Relaxed structures: Fm-3m Cu(110) on Pnnm PtO2(100)

3 cells of Cu(110) on 2 of PtO2(100), with [1-1-2] along [010]; the film is strained by +3.5% and +2.0% in the plane and −1.6% along its normal. The learned potential PET-MAD placed the film on the substrate, for up to three pairs of terminations. DFT then relaxed up to 6 Å on each side of the interface, with the rest of the substrate held and the rest of the film rigid, and the same atoms of each slab alone.

The interface (30 Cu, 40 O and 20 Pt atoms), relaxed in r2SCAN+rVV10:
90
Lattice="0 4.5249 0 -6.3087 0 0 0 0 48" pbc="T T F"
O -3.154 1.444 6.981
O 0 1.444 6.981
Pt -4.734 2.271 7.827
Pt -1.58 2.271 7.827
O -3.156 3.373 8.444
O -0.002 3.373 8.444
O -4.73 1.1 9.42
O -1.576 1.1 9.42
Pt -6.308 4.524 10.061
Pt -3.154 4.524 10.061
O -4.73 3.445 10.712
O -1.576 3.445 10.712
O -6.307 1.188 11.674
O -3.153 1.188 11.674
Pt -4.731 2.262 12.32
Pt -1.577 2.262 12.32
O -3.154 3.347 12.949
O 0 3.347 12.949
O -4.731 1.085 13.941
O -1.577 1.085 13.941
Pt -3.154 0 14.57
Pt 0 0 14.57
O -4.731 3.44 15.199
O -1.577 3.44 15.199
O -3.154 1.178 16.192
O 0 1.178 16.192
Pt -4.731 2.262 16.821
Pt -1.577 2.262 16.821
O -3.154 3.347 17.45
O 0 3.347 17.45
O -4.731 1.085 18.443
O -1.577 1.085 18.443
Pt -3.154 0 19.072
Pt 0 0 19.072
O -4.731 3.44 19.701
O -1.577 3.44 19.701
O -3.154 1.178 20.693
O 0 1.178 20.693
Pt -4.731 2.262 21.322
Pt -1.577 2.262 21.322
O -3.154 3.347 21.952
O 0 3.347 21.952
O -4.731 1.085 22.944
O -1.577 1.085 22.944
Pt -3.155 0.004 23.567
Pt -0.001 0.004 23.568
O -4.736 3.446 24.191
O -1.576 3.445 24.185
O -3.157 1.192 25.168
O -0.006 1.172 25.187
Pt -4.737 2.278 25.8
Pt -1.582 2.284 25.794
O -3.162 3.304 26.484
O -0.002 3.248 26.576
O -4.745 1.184 27.468
O -1.594 1.202 27.472
Pt -3.195 0.146 28.156
Pt -0.003 0.167 28.2
O -4.732 3.723 29.09
Cu -0.731 2.19 29.216
O -1.605 3.834 29.164
Cu -4.416 1.947 29.86
Cu -2.316 0.744 30.378
Cu -4.414 4.234 31.122
Cu -0.084 1.27 31.334
Cu -2.173 2.896 31.335
Cu -4.216 1.94 32.381
Cu -0.036 3.494 32.492
Cu -2.111 0.492 32.657
Cu -4.231 4.196 33.656
Cu -6.289 1.216 33.758
Cu -2.108 2.731 33.769
Cu -4.197 1.94 34.93
Cu -2.109 0.448 35.024
Cu -6.297 3.463 34.972
Cu -6.301 1.192 36.201
Cu -2.095 2.7 36.201
Cu -4.198 4.208 36.201
Cu -2.094 0.436 37.421
Cu -4.197 1.945 37.421
Cu -6.3 3.453 37.421
Cu -6.298 1.189 38.627
Cu -2.092 2.697 38.627
Cu -4.195 4.205 38.627
Cu -2.093 0.431 39.925
Cu -4.196 1.939 39.925
Cu -6.299 3.447 39.925
Cu -6.3 1.184 41.008
Cu -2.095 2.692 41.008
Cu -4.198 4.201 41.008

The slab of Pnnm PtO2(100) alone (40 O and 20 Pt atoms), relaxed in r2SCAN+rVV10:
60
Lattice="0 4.5249 0 -6.3087 0 0 0 0 35.84" pbc="T T F"
O -3.154 1.444 6.952
O 0 1.444 6.952
Pt -4.734 2.271 7.797
Pt -1.58 2.271 7.797
O -3.156 3.373 8.415
O -0.002 3.373 8.415
O -4.73 1.1 9.39
O -1.576 1.1 9.39
Pt -6.308 4.524 10.031
Pt -3.154 4.524 10.031
O -4.73 3.445 10.682
O -1.576 3.445 10.682
O -6.307 1.188 11.645
O -3.153 1.188 11.645
Pt -4.731 2.262 12.29
Pt -1.577 2.262 12.29
O -3.154 3.347 12.919
O 0 3.347 12.919
O -4.731 1.085 13.911
O -1.577 1.085 13.911
Pt -3.154 0 14.54
Pt 0 0 14.54
O -4.731 3.44 15.17
O -1.577 3.44 15.17
O -3.154 1.178 16.162
O 0 1.178 16.162
Pt -4.731 2.262 16.791
Pt -1.577 2.262 16.791
O -3.154 3.347 17.42
O 0 3.347 17.42
O -4.731 1.085 18.413
O -1.577 1.085 18.413
Pt -3.154 0 19.042
Pt 0 0 19.042
O -4.731 3.44 19.671
O -1.577 3.44 19.671
O -3.154 1.178 20.663
O 0 1.178 20.663
Pt -4.731 2.262 21.293
Pt -1.577 2.262 21.293
O -3.154 3.347 21.922
O 0 3.347 21.922
O -4.731 1.085 22.914
O -1.577 1.085 22.914
Pt -3.154 0.002 23.532
Pt 0 0.003 23.532
O -1.577 3.45 24.156
O -4.732 3.451 24.156
O -6.307 1.191 25.14
O -3.155 1.191 25.14
Pt -4.731 2.262 25.775
Pt -1.577 2.26 25.774
O -3.153 3.343 26.408
O 0 3.343 26.407
O -4.731 1.102 27.384
O -1.578 1.103 27.384
Pt -3.155 0.012 28.013
Pt -0.001 0.012 28.012
O -4.733 3.775 28.914
O -1.578 3.774 28.913

The strained slab of Fm-3m Cu(110) alone (30 Cu atoms), relaxed in r2SCAN+rVV10:
30
Lattice="0 4.5249 0 -6.3087 0 0 0 0 24" pbc="T T F"
Cu -2.108 0.418 6.579
Cu -4.211 1.924 6.579
Cu -0.004 3.43 6.582
Cu -0.004 1.171 7.657
Cu -2.108 2.679 7.658
Cu -4.21 4.187 7.659
Cu -2.108 0.419 8.96
Cu -4.212 1.927 8.96
Cu -0.006 3.436 8.962
Cu -0.007 1.174 10.159
Cu -2.11 2.683 10.159
Cu -4.213 4.191 10.16
Cu -2.112 0.422 11.388
Cu -4.215 1.931 11.388
Cu -0.009 3.439 11.389
Cu -0.01 1.178 12.614
Cu -2.113 2.687 12.614
Cu -4.216 4.195 12.614
Cu -2.112 0.423 13.834
Cu -4.215 1.931 13.834
Cu -0.009 3.439 13.834
Cu -0.007 1.175 15.04
Cu -2.11 2.683 15.04
Cu -4.213 4.192 15.04
Cu -2.111 0.417 16.338
Cu -4.214 1.926 16.338
Cu -0.008 3.434 16.338
Cu -0.01 1.171 17.421
Cu -2.113 2.679 17.421
Cu -4.216 4.187 17.421
